Relaxed structures from a DFT study of AsH3 adsorbed on bare C54-TiSi2(001)

They can include metastable forms and reference structures, such as a clean host or a free molecule. Learned potentials proposed many of the starting structures, and made any amorphous part.

A slab (AsH3Si64Ti32), relaxed in r2SCAN+rVV10 with the first 48 atoms held:
100
Lattice="12.5473 0 0 -1.763 12.492 0 0 0 23" pbc="T T F"
Si 4.962 0.254 5
Ti 2.242 0.781 5
Si 12.07 1.307 5
Si 9.447 1.816 5
Ti 6.727 2.342 5
Si 4.008 2.869 5
Si 1.384 3.377 5
Ti 11.212 3.904 5
Si 8.493 4.43 5
Si 5.869 4.939 5
Ti 3.15 5.465 5
Si 0.43 5.992 5
Si 10.354 6.5 5
Ti 7.635 7.027 5
Si 4.915 7.553 5
Si 2.292 8.062 5
Ti -0.428 8.588 5
Si 9.4 9.115 5
Si 6.776 9.623 5
Ti 4.057 10.15 5
Si 1.337 10.676 5
Si -1.286 11.184 5
Ti 8.542 11.711 5
Si 5.822 12.238 5
Ti 0 0 7.127
Si 9.828 0.527 7.127
Si 7.204 1.035 7.127
Ti 4.485 1.562 7.127
Si 1.765 2.088 7.127
Si 11.689 2.596 7.127
Ti 8.97 3.123 7.127
Si 6.25 3.65 7.127
Si 3.627 4.158 7.127
Ti 0.907 4.684 7.127
Si 10.735 5.211 7.127
Si 8.112 5.719 7.127
Ti 5.392 6.246 7.127
Si 2.673 6.773 7.127
Si 0.049 7.281 7.127
Ti 9.877 7.808 7.127
Si 7.157 8.334 7.127
Si 4.534 8.842 7.127
Ti 1.815 9.369 7.127
Si -0.905 9.896 7.127
Si 9.019 10.404 7.127
Ti 6.299 10.931 7.127
Si 3.58 11.457 7.127
Si 0.956 11.965 7.127
Ti 2.703 3.122 9.246
Ti -0.88 6.245 9.248
Ti 8.09 9.369 9.246
Ti 4.51 12.49 9.246
Si 3.54 0.577 9.291
Si 0.913 1.068 9.262
Ti 10.76 1.563 9.346
Si 8.076 2.043 9.253
Si 5.429 2.543 9.29
Si -0.038 3.695 9.287
Si 9.88 4.196 9.277
Si 4.49 5.178 9.262
Si 1.85 5.665 9.29
Si 8.935 6.817 9.308
Si 6.296 7.322 9.252
Si 0.903 8.302 9.262
Si 10.822 8.796 9.291
Si 5.356 9.95 9.288
Si 2.721 10.442 9.26
Ti 0.028 10.93 9.346
Si 9.876 11.422 9.262
Si 7.245 11.911 9.287
Ti 7.181 4.687 9.361
Ti 3.6 7.805 9.352
Si 11.296 0.052 11.388
Ti 8.608 0.727 11.39
Ti 0.373 2.382 11.397
Si 7.691 3.121 11.37
Si 10.219 3.063 11.407
Ti 5.016 3.85 11.382
Si -0.391 5.021 11.419
Ti 9.359 5.52 11.446
Si 6.658 6.24 11.372
Si 4.136 6.28 11.399
Ti 1.454 6.987 11.387
Si 11.223 7.45 11.439
Ti 5.758 8.643 11.387
Si 3.083 9.337 11.391
Si 0.573 9.42 11.393
Ti 10.414 10.108 11.398
Ti 2.186 11.761 11.393
Si -0.499 12.445 11.391
Si 5.856 1.169 11.475
Si 3.104 1.945 11.471
Si 2.28 4.302 11.467
Si 8.508 8.215 11.485
Si 7.667 10.561 11.459
Si 4.933 11.312 11.468
H 10.097 6.005 13.226
As 8.947 5.389 14.227
H 9.047 6.724 14.943
H 10.117 4.783 14.982

A slab (AsH3Si64Ti32), relaxed in r2SCAN+rVV10 with the first 48 atoms held:
100
Lattice="12.5473 0 0 -1.763 12.492 0 0 0 23" pbc="T T F"
Si 4.962 0.254 5
Ti 2.242 0.781 5
Si 12.07 1.307 5
Si 9.447 1.816 5
Ti 6.727 2.342 5
Si 4.008 2.869 5
Si 1.384 3.377 5
Ti 11.212 3.904 5
Si 8.493 4.43 5
Si 5.869 4.939 5
Ti 3.15 5.465 5
Si 0.43 5.992 5
Si 10.354 6.5 5
Ti 7.635 7.027 5
Si 4.915 7.553 5
Si 2.292 8.062 5
Ti -0.428 8.588 5
Si 9.4 9.115 5
Si 6.776 9.623 5
Ti 4.057 10.15 5
Si 1.337 10.676 5
Si -1.286 11.184 5
Ti 8.542 11.711 5
Si 5.822 12.238 5
Ti 0 0 7.127
Si 9.828 0.527 7.127
Si 7.204 1.035 7.127
Ti 4.485 1.562 7.127
Si 1.765 2.088 7.127
Si 11.689 2.596 7.127
Ti 8.97 3.123 7.127
Si 6.25 3.65 7.127
Si 3.627 4.158 7.127
Ti 0.907 4.684 7.127
Si 10.735 5.211 7.127
Si 8.112 5.719 7.127
Ti 5.392 6.246 7.127
Si 2.673 6.773 7.127
Si 0.049 7.281 7.127
Ti 9.877 7.808 7.127
Si 7.157 8.334 7.127
Si 4.534 8.842 7.127
Ti 1.815 9.369 7.127
Si -0.905 9.896 7.127
Si 9.019 10.404 7.127
Ti 6.299 10.931 7.127
Si 3.58 11.457 7.127
Si 0.956 11.965 7.127
Ti 8.09 9.374 9.239
Ti 4.528 12.478 9.229
Si 3.547 0.542 9.257
Si 0.905 1.058 9.265
Si 8.053 2.07 9.252
Si 5.429 2.542 9.327
Si -0.064 3.709 9.289
Si 9.867 4.195 9.274
Si 4.481 5.178 9.303
Si 1.858 5.709 9.269
Ti 11.661 6.252 9.253
Si 8.93 6.817 9.286
Si 6.305 7.306 9.259
Ti 3.603 7.81 9.31
Si 0.887 8.325 9.251
Si 10.82 8.8 9.284
Si 5.362 9.928 9.284
Si 2.74 10.427 9.254
Ti 0.02 10.93 9.331
Si 9.877 11.415 9.252
Si 7.243 11.917 9.285
Ti 10.746 1.567 9.367
Ti 2.668 3.136 9.351
Ti 7.179 4.679 9.352
Si 3.347 1.734 11.347
Ti 8.558 0.747 11.367
Ti 0.305 2.357 11.358
Si 10.152 3.088 11.418
Ti 9.383 5.546 11.396
Si 6.658 6.193 11.366
Si 4.083 6.349 11.393
Ti 1.45 7.042 11.368
Si 11.281 7.465 11.447
Si 8.493 8.171 11.438
Ti 5.782 8.627 11.401
Si 3.105 9.274 11.363
Si 0.562 9.472 11.368
Ti 10.39 10.088 11.391
Si 4.959 11.253 11.426
Ti 2.224 11.72 11.39
Si -0.512 12.43 11.399
Si 9.493 12.49 11.381
Si 5.933 1.104 11.478
Si 7.596 3.203 11.463
Ti 5.066 3.88 11.51
Si -0.435 5.081 11.498
Si 7.644 10.564 11.458
Si 2.015 4.441 11.569
H 6.642 3.714 12.694
As 3.347 4.03 13.543
H 3.079 5.231 14.425
H 2.821 2.947 14.468

A slab (AsH3Si64Ti32), relaxed in rev-vdW-DF2 with the first 48 atoms held:
100
Lattice="12.6175 0 0 -1.7729 12.5619 0 0 0 23.1288" pbc="T T F"
Si 4.99 0.255 5.028
Ti 2.255 0.785 5.028
Si 12.138 1.314 5.028
Si 9.5 1.826 5.028
Ti 6.765 2.355 5.028
Si 4.03 2.885 5.028
Si 1.392 3.396 5.028
Ti 11.275 3.926 5.028
Si 8.541 4.455 5.028
Si 5.902 4.967 5.028
Ti 3.168 5.496 5.028
Si 0.432 6.026 5.028
Si 10.412 6.536 5.028
Ti 7.678 7.066 5.028
Si 4.942 7.595 5.028
Si 2.305 8.107 5.028
Ti -0.43 8.636 5.028
Si 9.453 9.166 5.028
Si 6.814 9.677 5.028
Ti 4.08 10.207 5.028
Si 1.344 10.736 5.028
Si -1.293 11.247 5.028
Ti 8.59 11.777 5.028
Si 5.855 12.306 5.028
Ti 0 0 7.167
Si 9.883 0.53 7.167
Si 7.244 1.041 7.167
Ti 4.51 1.571 7.167
Si 1.775 2.1 7.167
Si 11.755 2.611 7.167
Ti 9.02 3.141 7.167
Si 6.285 3.67 7.167
Si 3.647 4.181 7.167
Ti 0.912 4.71 7.167
Si 10.795 5.24 7.167
Si 8.157 5.751 7.167
Ti 5.422 6.281 7.167
Si 2.688 6.811 7.167
Si 0.049 7.322 7.167
Ti 9.932 7.852 7.167
Si 7.197 8.381 7.167
Si 4.559 8.892 7.167
Ti 1.825 9.421 7.167
Si -0.91 9.951 7.167
Si 9.069 10.462 7.167
Ti 6.334 10.992 7.167
Si 3.6 11.521 7.167
Si 0.961 12.032 7.167
Ti 6.309 -0.001 9.297
Si 3.569 0.575 9.34
Si 0.911 1.068 9.314
Si 8.113 2.068 9.311
Si 5.452 2.565 9.349
Ti 2.712 3.141 9.302
Si -0.03 3.72 9.339
Si 9.927 4.209 9.315
Si 4.513 5.208 9.324
Si 1.858 5.704 9.341
Ti 11.728 6.281 9.299
Si 8.988 6.862 9.34
Si 6.325 7.355 9.311
Si 0.913 8.352 9.315
Si 10.876 8.842 9.341
Ti 8.134 9.422 9.299
Si 5.392 10 9.339
Si 2.734 10.491 9.315
Si 9.937 11.491 9.314
Si 7.278 11.982 9.338
Ti 10.821 1.571 9.395
Ti 7.222 4.708 9.398
Ti 3.623 7.852 9.386
Ti 0.025 10.992 9.393
Ti 8.643 0.738 11.443
Ti 0.375 2.395 11.441
Ti 9.397 5.538 11.439
Ti 5.796 8.68 11.445
Ti 10.468 10.165 11.445
Ti 2.204 11.813 11.448
Si 11.339 0.055 11.458
Si 5.876 1.184 11.535
Si 3.165 1.92 11.513
Si 10.287 3.082 11.461
Si 7.739 3.18 11.456
Ti 5.044 3.887 11.477
Si 2.25 4.36 11.51
Si -0.456 5.086 11.531
Si 6.698 6.239 11.451
Si 4.146 6.356 11.464
Ti 1.444 7.029 11.451
Si 11.299 7.475 11.532
Si 8.571 8.229 11.533
Si 3.098 9.352 11.458
Si 0.554 9.486 11.458
Si 7.697 10.615 11.532
Si 4.968 11.364 11.528
Si -0.51 12.5 11.46
As 5.06 3.852 14.161
H 4.969 2.526 14.908
H 3.956 4.557 14.943
H 6.208 4.414 15

A slab (AsH3Si64Ti32), relaxed in vdW-DF2 with the first 48 atoms held:
100
Lattice="12.8861 0 0 -1.8106 12.8293 0 0 0 23.621" pbc="T T F"
Si 5.096 0.261 5.135
Ti 2.303 0.802 5.135
Si 12.396 1.342 5.135
Si 9.702 1.865 5.135
Ti 6.909 2.405 5.135
Si 4.116 2.946 5.135
Si 1.421 3.468 5.135
Ti 11.515 4.009 5.135
Si 8.722 4.55 5.135
Si 6.028 5.072 5.135
Ti 3.235 5.613 5.135
Si 0.442 6.154 5.135
Si 10.634 6.676 5.135
Ti 7.841 7.217 5.135
Si 5.048 7.757 5.135
Si 2.354 8.28 5.135
Ti -0.44 8.82 5.135
Si 9.654 9.361 5.135
Si 6.959 9.883 5.135
Ti 4.166 10.424 5.135
Si 1.373 10.964 5.135
Si -1.321 11.486 5.135
Ti 8.773 12.027 5.135
Si 5.979 12.568 5.135
Ti 0 0 7.319
Si 10.093 0.541 7.319
Si 7.399 1.063 7.319
Ti 4.606 1.604 7.319
Si 1.813 2.144 7.319
Si 12.005 2.666 7.319
Ti 9.212 3.207 7.319
Si 6.419 3.749 7.319
Si 3.725 4.27 7.319
Ti 0.931 4.811 7.319
Si 11.025 5.352 7.319
Si 8.331 5.873 7.319
Ti 5.538 6.415 7.319
Si 2.745 6.956 7.319
Si 0.05 7.478 7.319
Ti 10.144 8.019 7.319
Si 7.35 8.559 7.319
Si 4.656 9.081 7.319
Ti 1.864 9.622 7.319
Si -0.929 10.163 7.319
Si 9.262 10.685 7.319
Ti 6.469 11.226 7.319
Si 3.677 11.766 7.319
Si 0.982 12.288 7.319
Si 8.375 2.049 9.427
Si 3.692 0.553 9.494
Si 0.966 1.016 9.521
Si 5.427 2.731 9.476
Ti 2.763 3.21 9.526
Si -0.066 3.789 9.538
Si 10.202 4.21 9.529
Ti 7.426 4.785 9.533
Si 4.643 5.383 9.544
Si 1.922 5.801 9.488
Si 9.328 6.899 9.475
Si 6.381 7.511 9.452
Si 1.034 8.528 9.467
Si 10.952 9.097 9.491
Si 5.479 10.231 9.478
Ti 0.018 11.204 9.522
Si 10.091 11.831 9.501
Si 7.446 12.189 9.489
Ti 6.428 0.036 9.583
Ti 11.026 1.619 9.582
Ti -0.882 6.441 9.607
Ti 3.688 8.045 9.57
Ti 8.3 9.582 9.563
Si 2.761 10.692 9.565
Si 7.06 2.652 11.382
Si 7.695 6.903 11.4
Si -0.376 8.995 11.363
Ti 8.778 0.656 11.614
Ti 0.509 2.39 11.6
Ti 9.91 5.658 11.63
Ti 1.52 7.175 11.606
Ti 5.904 8.831 11.602
Ti 10.455 10.478 11.6
Ti 2.298 12.161 11.634
Si 11.771 0.216 11.709
Ti 4.953 4.017 11.69
Si 2.304 4.708 11.73
Si 4.426 6.593 11.678
Si 7.574 10.972 11.715
Si 5.037 11.256 11.689
Si -0.469 12.627 11.67
Si 9.645 3.098 11.761
Si -0.197 4.9 11.803
Si 2.817 9.574 11.758
Si 2.995 2.471 12.167
Si 6.248 0.588 12.494
Si 8.462 8.942 12.535
Si -0.947 6.97 12.614
As 5.642 4.346 14.375
H 6.893 5.159 14.714
H 5.983 3.156 15.276
H 4.731 5.052 15.38

A slab (AsH3Si64Ti32), relaxed in optB88-vdW with the first 48 atoms held:
100
Lattice="12.6778 0 0 -1.7814 12.6219 0 0 0 23.2392" pbc="T T F"
Si 5.014 0.257 5.052
Ti 2.265 0.789 5.052
Si 12.195 1.321 5.052
Si 9.545 1.835 5.052
Ti 6.797 2.366 5.052
Si 4.05 2.899 5.052
Si 1.398 3.412 5.052
Ti 11.329 3.945 5.052
Si 8.581 4.476 5.052
Si 5.93 4.99 5.052
Ti 3.183 5.522 5.052
Si 0.434 6.054 5.052
Si 10.462 6.568 5.052
Ti 7.714 7.1 5.052
Si 4.966 7.632 5.052
Si 2.316 8.146 5.052
Ti -0.433 8.677 5.052
Si 9.498 9.21 5.052
Si 6.847 9.723 5.052
Ti 4.099 10.256 5.052
Si 1.351 10.787 5.052
Si -1.299 11.3 5.052
Ti 8.631 11.833 5.052
Si 5.883 12.365 5.052
Ti 0 0 7.201
Si 9.93 0.532 7.201
Si 7.279 1.046 7.201
Ti 4.532 1.578 7.201
Si 1.783 2.11 7.201
Si 11.811 2.623 7.201
Ti 9.063 3.156 7.201
Si 6.315 3.688 7.201
Si 3.665 4.201 7.201
Ti 0.916 4.733 7.201
Si 10.847 5.265 7.201
Si 8.196 5.779 7.201
Ti 5.448 6.311 7.201
Si 2.701 6.843 7.201
Si 0.049 7.357 7.201
Ti 9.98 7.889 7.201
Si 7.231 8.421 7.201
Si 4.581 8.934 7.201
Ti 1.834 9.466 7.201
Si -0.914 9.999 7.201
Si 9.113 10.512 7.201
Ti 6.364 11.045 7.201
Si 3.617 11.576 7.201
Si 0.966 12.089 7.201
Ti 2.725 3.158 9.334
Ti 11.784 6.309 9.334
Ti 8.174 9.469 9.334
Ti 4.556 12.62 9.331
Si 3.584 0.589 9.384
Si 0.911 1.073 9.354
Ti 10.871 1.579 9.45
Si 8.154 2.08 9.351
Si 5.477 2.572 9.395
Si -0.033 3.746 9.374
Si 9.969 4.232 9.357
Ti 7.257 4.731 9.443
Si 4.539 5.226 9.367
Si 1.871 5.72 9.379
Si 9.032 6.902 9.383
Si 6.351 7.388 9.351
Ti 3.64 7.89 9.441
Si 0.923 8.392 9.354
Si 10.928 8.877 9.384
Si 5.415 10.057 9.374
Si 2.742 10.545 9.357
Ti 0.025 11.045 9.441
Si 9.988 11.542 9.355
Si 7.313 12.032 9.373
Si 11.418 0.029 11.513
Ti 8.704 0.739 11.469
Ti 0.348 2.407 11.467
Si 10.302 3.121 11.517
Si 7.761 3.167 11.507
Ti 5.069 3.896 11.521
Ti 9.442 5.579 11.474
Si 6.75 6.3 11.501
Si 4.202 6.366 11.512
Ti 1.477 7.059 11.477
Ti 5.802 8.725 11.471
Si 3.084 9.425 11.513
Si 0.547 9.497 11.51
Ti 10.521 10.2 11.477
Ti 2.209 11.884 11.481
Si -0.507 12.59 11.512
Si 5.936 1.141 11.611
Si 3.141 1.981 11.59
Si 2.241 4.36 11.567
Si -0.441 5.117 11.587
Si 11.391 7.459 11.614
Si 8.573 8.324 11.616
Si 7.721 10.662 11.587
Si 5.005 11.422 11.581
As 5.117 3.898 14.216
H 5.076 2.587 14.992
H 6.256 4.511 15.028
H 4.004 4.583 15

A slab (AsH3Si64Ti32), relaxed in RPBE with the first 48 atoms held:
100
Lattice="12.7079 0 0 -1.7856 12.6519 0 0 0 23.2944" pbc="T T F"
Si 5.026 0.257 5.064
Ti 2.271 0.791 5.064
Si 12.225 1.324 5.064
Si 9.568 1.839 5.064
Ti 6.813 2.372 5.064
Si 4.059 2.906 5.064
Si 1.402 3.42 5.064
Ti 11.355 3.954 5.064
Si 8.602 4.487 5.064
Si 5.944 5.002 5.064
Ti 3.19 5.535 5.064
Si 0.435 6.069 5.064
Si 10.486 6.583 5.064
Ti 7.733 7.117 5.064
Si 4.978 7.65 5.064
Si 2.321 8.165 5.064
Ti -0.433 8.698 5.064
Si 9.52 9.232 5.064
Si 6.863 9.746 5.064
Ti 4.109 10.28 5.064
Si 1.354 10.813 5.064
Si -1.302 11.327 5.064
Ti 8.651 11.861 5.064
Si 5.896 12.395 5.064
Ti 0 0 7.218
Si 9.954 0.534 7.218
Si 7.296 1.048 7.218
Ti 4.542 1.582 7.218
Si 1.788 2.115 7.218
Si 11.839 2.629 7.218
Ti 9.085 3.163 7.218
Si 6.33 3.697 7.218
Si 3.673 4.211 7.218
Ti 0.919 4.744 7.218
Si 10.872 5.278 7.218
Si 8.216 5.792 7.218
Ti 5.461 6.326 7.218
Si 2.707 6.86 7.218
Si 0.05 7.374 7.218
Ti 10.003 7.908 7.218
Si 7.249 8.441 7.218
Si 4.592 8.955 7.218
Ti 1.838 9.489 7.218
Si -0.917 10.023 7.218
Si 9.134 10.537 7.218
Ti 6.38 11.071 7.218
Si 3.626 11.604 7.218
Si 0.968 12.118 7.218
Ti 6.353 0 9.36
Si 3.588 0.581 9.408
Si 0.919 1.077 9.38
Si 8.164 2.084 9.376
Si 5.495 2.586 9.428
Ti 2.729 3.163 9.367
Si -0.036 3.749 9.409
Si 10.001 4.242 9.38
Si 4.544 5.238 9.394
Si 1.878 5.744 9.409
Ti 11.812 6.327 9.361
Si 9.047 6.912 9.41
Si 6.375 7.408 9.376
Si 0.917 8.41 9.38
Si 10.959 8.905 9.412
Ti 8.192 9.49 9.361
Si 5.426 10.073 9.409
Si 2.757 10.567 9.38
Si 10.005 11.571 9.379
Si 7.335 12.067 9.409
Ti 10.897 1.583 9.461
Ti 7.275 4.743 9.462
Ti 3.65 7.907 9.454
Ti 0.025 11.071 9.46
Si 11.42 0.044 11.532
Ti 8.7 0.745 11.528
Ti 0.374 2.412 11.524
Si 10.356 3.112 11.534
Si 7.795 3.201 11.529
Ti 9.47 5.58 11.526
Si 6.751 6.29 11.525
Si 4.18 6.392 11.534
Ti 1.451 7.079 11.533
Ti 5.844 8.743 11.529
Si 3.119 9.429 11.531
Si 0.558 9.543 11.531
Ti 10.539 10.236 11.53
Ti 2.224 11.899 11.53
Si -0.515 12.601 11.535
Si 5.916 1.196 11.609
Si 3.188 1.925 11.584
Ti 5.071 3.912 11.59
Si 2.249 4.398 11.582
Si -0.453 5.119 11.604
Si 11.378 7.531 11.606
Si 8.635 8.286 11.606
Si 7.748 10.696 11.605
Si 5.01 11.441 11.601
As 5.066 3.893 14.347
H 4.942 2.582 15.117
H 3.972 4.625 15.118
H 6.215 4.441 15.198

The free adsorbate (AsH3), relaxed in optB88-vdW:
4
AsH3
As 0.363 -0.51 -0.171
H -1.156 -0.552 0.012
H 0.531 0.273 1.133
H 0.262 0.789 -0.975

A slab (AsH3Si64Ti32), relaxed in rev-vdW-DF2 with the first 48 atoms held:
100
Lattice="12.6175 0 0 -1.7729 12.5619 0 0 0 23.1288" pbc="T T F"
Si 4.99 0.255 5.028
Ti 2.255 0.785 5.028
Si 12.138 1.314 5.028
Si 9.5 1.826 5.028
Ti 6.765 2.355 5.028
Si 4.03 2.885 5.028
Si 1.392 3.396 5.028
Ti 11.275 3.926 5.028
Si 8.541 4.455 5.028
Si 5.902 4.967 5.028
Ti 3.168 5.496 5.028
Si 0.432 6.026 5.028
Si 10.412 6.536 5.028
Ti 7.678 7.066 5.028
Si 4.942 7.595 5.028
Si 2.305 8.107 5.028
Ti -0.43 8.636 5.028
Si 9.453 9.166 5.028
Si 6.814 9.677 5.028
Ti 4.08 10.207 5.028
Si 1.344 10.736 5.028
Si -1.293 11.247 5.028
Ti 8.59 11.777 5.028
Si 5.855 12.306 5.028
Ti 0 0 7.167
Si 9.883 0.53 7.167
Si 7.244 1.041 7.167
Ti 4.51 1.571 7.167
Si 1.775 2.1 7.167
Si 11.755 2.611 7.167
Ti 9.02 3.141 7.167
Si 6.285 3.67 7.167
Si 3.647 4.181 7.167
Ti 0.912 4.71 7.167
Si 10.795 5.24 7.167
Si 8.157 5.751 7.167
Ti 5.422 6.281 7.167
Si 2.688 6.811 7.167
Si 0.049 7.322 7.167
Ti 9.932 7.852 7.167
Si 7.197 8.381 7.167
Si 4.559 8.892 7.167
Ti 1.825 9.421 7.167
Si -0.91 9.951 7.167
Si 9.069 10.462 7.167
Ti 6.334 10.992 7.167
Si 3.6 11.521 7.167
Si 0.961 12.032 7.167
Si 3.587 0.53 9.296
Si 0.912 1.064 9.317
Si 8.083 2.083 9.323
Si -0.031 3.733 9.33
Si 9.934 4.204 9.327
Si 4.496 5.228 9.33
Si 1.834 5.747 9.307
Ti 11.716 6.299 9.293
Si 8.981 6.853 9.334
Si 6.335 7.335 9.311
Ti 3.615 7.862 9.345
Si 0.897 8.37 9.307
Si 10.869 8.86 9.335
Ti 8.134 9.424 9.296
Si 5.4 9.977 9.339
Si 2.752 10.467 9.31
Si 9.935 11.495 9.309
Si 7.279 11.985 9.337
Ti 4.547 12.553 9.292
Ti 10.816 1.578 9.392
Si 5.474 2.57 9.411
Ti 2.702 3.138 9.37
Ti 7.227 4.686 9.423
Ti 0.025 10.996 9.393
Si 11.318 0.057 11.448
Ti 8.618 0.752 11.431
Ti 0.364 2.39 11.415
Si 2.092 4.526 11.411
Ti 9.44 5.569 11.444
Si 6.653 6.164 11.42
Si 4.104 6.46 11.443
Ti 1.41 7.064 11.448
Si 0.567 9.524 11.443
Ti 10.46 10.178 11.445
Ti 2.244 11.796 11.415
Si 3.303 1.789 11.502
Si 10.319 3.063 11.49
Ti 4.868 3.951 11.549
Si -0.496 5.076 11.515
Si 11.309 7.534 11.502
Si 8.59 8.211 11.506
Ti 5.829 8.652 11.461
Si 3.137 9.295 11.451
Si 7.688 10.618 11.529
Si 4.999 11.297 11.487
Si -0.521 12.504 11.479
Si 5.911 1.121 11.556
Si 7.839 3.285 11.613
H 3.781 2.795 12.703
As 6.545 3.819 13.619
H 7.161 4.924 14.481
H 6.79 2.632 14.551

A slab (AsH3Si64Ti32), relaxed in vdW-DF2 with the first 48 atoms held:
100
Lattice="12.8861 0 0 -1.8106 12.8293 0 0 0 23.621" pbc="T T F"
Si 5.096 0.261 5.135
Ti 2.303 0.802 5.135
Si 12.396 1.342 5.135
Si 9.702 1.865 5.135
Ti 6.909 2.405 5.135
Si 4.116 2.946 5.135
Si 1.421 3.468 5.135
Ti 11.515 4.009 5.135
Si 8.722 4.55 5.135
Si 6.028 5.072 5.135
Ti 3.235 5.613 5.135
Si 0.442 6.154 5.135
Si 10.634 6.676 5.135
Ti 7.841 7.217 5.135
Si 5.048 7.757 5.135
Si 2.354 8.28 5.135
Ti -0.44 8.82 5.135
Si 9.654 9.361 5.135
Si 6.959 9.883 5.135
Ti 4.166 10.424 5.135
Si 1.373 10.964 5.135
Si -1.321 11.486 5.135
Ti 8.773 12.027 5.135
Si 5.979 12.568 5.135
Ti 0 0 7.319
Si 10.093 0.541 7.319
Si 7.399 1.063 7.319
Ti 4.606 1.604 7.319
Si 1.813 2.144 7.319
Si 12.005 2.666 7.319
Ti 9.212 3.207 7.319
Si 6.419 3.749 7.319
Si 3.725 4.27 7.319
Ti 0.931 4.811 7.319
Si 11.025 5.352 7.319
Si 8.331 5.873 7.319
Ti 5.538 6.415 7.319
Si 2.745 6.956 7.319
Si 0.05 7.478 7.319
Ti 10.144 8.019 7.319
Si 7.35 8.559 7.319
Si 4.656 9.081 7.319
Ti 1.864 9.622 7.319
Si -0.929 10.163 7.319
Si 9.262 10.685 7.319
Ti 6.469 11.226 7.319
Si 3.677 11.766 7.319
Si 0.982 12.288 7.319
Si 1.024 8.442 9.443
Si 3.582 0.523 9.473
Si 1.001 1.039 9.544
Si 8.187 2.112 9.511
Ti 2.795 3.166 9.512
Si -0.022 3.793 9.471
Si 10.155 4.303 9.524
Si 4.567 5.394 9.499
Si 1.902 5.766 9.517
Si 9.217 6.982 9.466
Si 6.491 7.465 9.497
Ti 3.677 8.039 9.532
Si 10.944 9.103 9.452
Si 5.535 10.191 9.491
Si 10.088 11.81 9.462
Si 7.391 12.242 9.537
Ti 6.398 0.003 9.582
Ti 11.029 1.636 9.56
Si 5.647 2.705 9.574
Ti 7.393 4.774 9.596
Ti 11.972 6.456 9.562
Ti 8.283 9.653 9.559
Si 2.769 10.626 9.572
Ti 0.015 11.218 9.56
Si -0.392 8.873 11.333
Si 4.529 1.67 11.512
Si 11.683 0.117 11.644
Ti 8.823 0.851 11.607
Ti 0.366 2.401 11.591
Ti 9.594 5.73 11.591
Si 6.852 6.314 11.636
Si 4.369 6.676 11.648
Ti 6.041 8.835 11.6
Ti 10.562 10.469 11.558
Ti 2.226 12.039 11.638
Si 10.654 3.187 11.72
Ti 5.023 4.186 11.714
Si 2.242 4.461 11.671
Si -0.21 4.952 11.667
Ti 1.515 7.098 11.658
Si 4.73 11.042 11.713
Si 2.785 9.444 11.775
Si -0.49 12.743 11.75
Si 7.848 11.215 11.887
Si 8.289 3.431 11.994
Si 8.546 9.015 12.23
Si 6.374 0.399 12.487
Si 11.801 6.926 12.595
H 4.425 2.723 12.734
As 6.768 3.966 13.917
H 7.431 5.062 14.755
H 6.93 2.814 14.916

A slab (AsH3Si64Ti32), relaxed in optB88-vdW with the first 48 atoms held:
100
Lattice="12.6778 0 0 -1.7814 12.6219 0 0 0 23.2392" pbc="T T F"
Si 5.014 0.257 5.052
Ti 2.265 0.789 5.052
Si 12.195 1.321 5.052
Si 9.545 1.835 5.052
Ti 6.797 2.366 5.052
Si 4.05 2.899 5.052
Si 1.398 3.412 5.052
Ti 11.329 3.945 5.052
Si 8.581 4.476 5.052
Si 5.93 4.99 5.052
Ti 3.183 5.522 5.052
Si 0.434 6.054 5.052
Si 10.462 6.568 5.052
Ti 7.714 7.1 5.052
Si 4.966 7.632 5.052
Si 2.316 8.146 5.052
Ti -0.433 8.677 5.052
Si 9.498 9.21 5.052
Si 6.847 9.723 5.052
Ti 4.099 10.256 5.052
Si 1.351 10.787 5.052
Si -1.299 11.3 5.052
Ti 8.631 11.833 5.052
Si 5.883 12.365 5.052
Ti 0 0 7.201
Si 9.93 0.532 7.201
Si 7.279 1.046 7.201
Ti 4.532 1.578 7.201
Si 1.783 2.11 7.201
Si 11.811 2.623 7.201
Ti 9.063 3.156 7.201
Si 6.315 3.688 7.201
Si 3.665 4.201 7.201
Ti 0.916 4.733 7.201
Si 10.847 5.265 7.201
Si 8.196 5.779 7.201
Ti 5.448 6.311 7.201
Si 2.701 6.843 7.201
Si 0.049 7.357 7.201
Ti 9.98 7.889 7.201
Si 7.231 8.421 7.201
Si 4.581 8.934 7.201
Ti 1.834 9.466 7.201
Si -0.914 9.999 7.201
Si 9.113 10.512 7.201
Ti 6.364 11.045 7.201
Si 3.617 11.576 7.201
Si 0.966 12.089 7.201
Si 3.6 0.533 9.327
Si 1.846 5.766 9.348
Ti 11.771 6.332 9.324
Si 0.904 8.407 9.343
Ti 8.17 9.47 9.329
Si 2.763 10.517 9.346
Ti 4.57 12.61 9.326
Si 0.909 1.072 9.357
Ti 10.864 1.586 9.44
Si 8.113 2.093 9.368
Ti 2.715 3.152 9.411
Si -0.031 3.763 9.369
Si 9.98 4.228 9.368
Si 4.518 5.245 9.366
Si 9.021 6.897 9.371
Si 6.366 7.365 9.351
Ti 3.632 7.9 9.397
Si 10.919 8.894 9.376
Si 5.425 10.03 9.379
Ti 0.022 11.05 9.446
Si 9.985 11.55 9.35
Si 7.312 12.037 9.379
Si 5.514 2.576 9.475
Ti 7.267 4.706 9.473
Ti 0.352 2.409 11.446
Ti 2.23 11.853 11.439
Si 11.362 0.027 11.502
Ti 8.655 0.749 11.467
Si 3.33 1.785 11.547
Si 10.418 3.119 11.55
Si 2.072 4.538 11.46
Ti 9.482 5.614 11.473
Si 6.674 6.201 11.468
Si 4.136 6.461 11.484
Ti 1.438 7.098 11.479
Ti 5.843 8.69 11.489
Si 3.139 9.374 11.498
Si 0.576 9.541 11.49
Ti 10.521 10.22 11.476
Si 5.014 11.342 11.54
Si -0.546 12.597 11.535
Si 5.939 1.062 11.629
Ti 4.868 3.972 11.592
Si -0.503 5.165 11.594
Si 11.392 7.546 11.57
Si 8.611 8.278 11.57
Si 7.739 10.629 11.604
Si 7.975 3.3 11.688
H 3.806 2.783 12.741
As 6.593 3.788 13.646
H 7.17 4.899 14.525
H 6.803 2.615 14.601
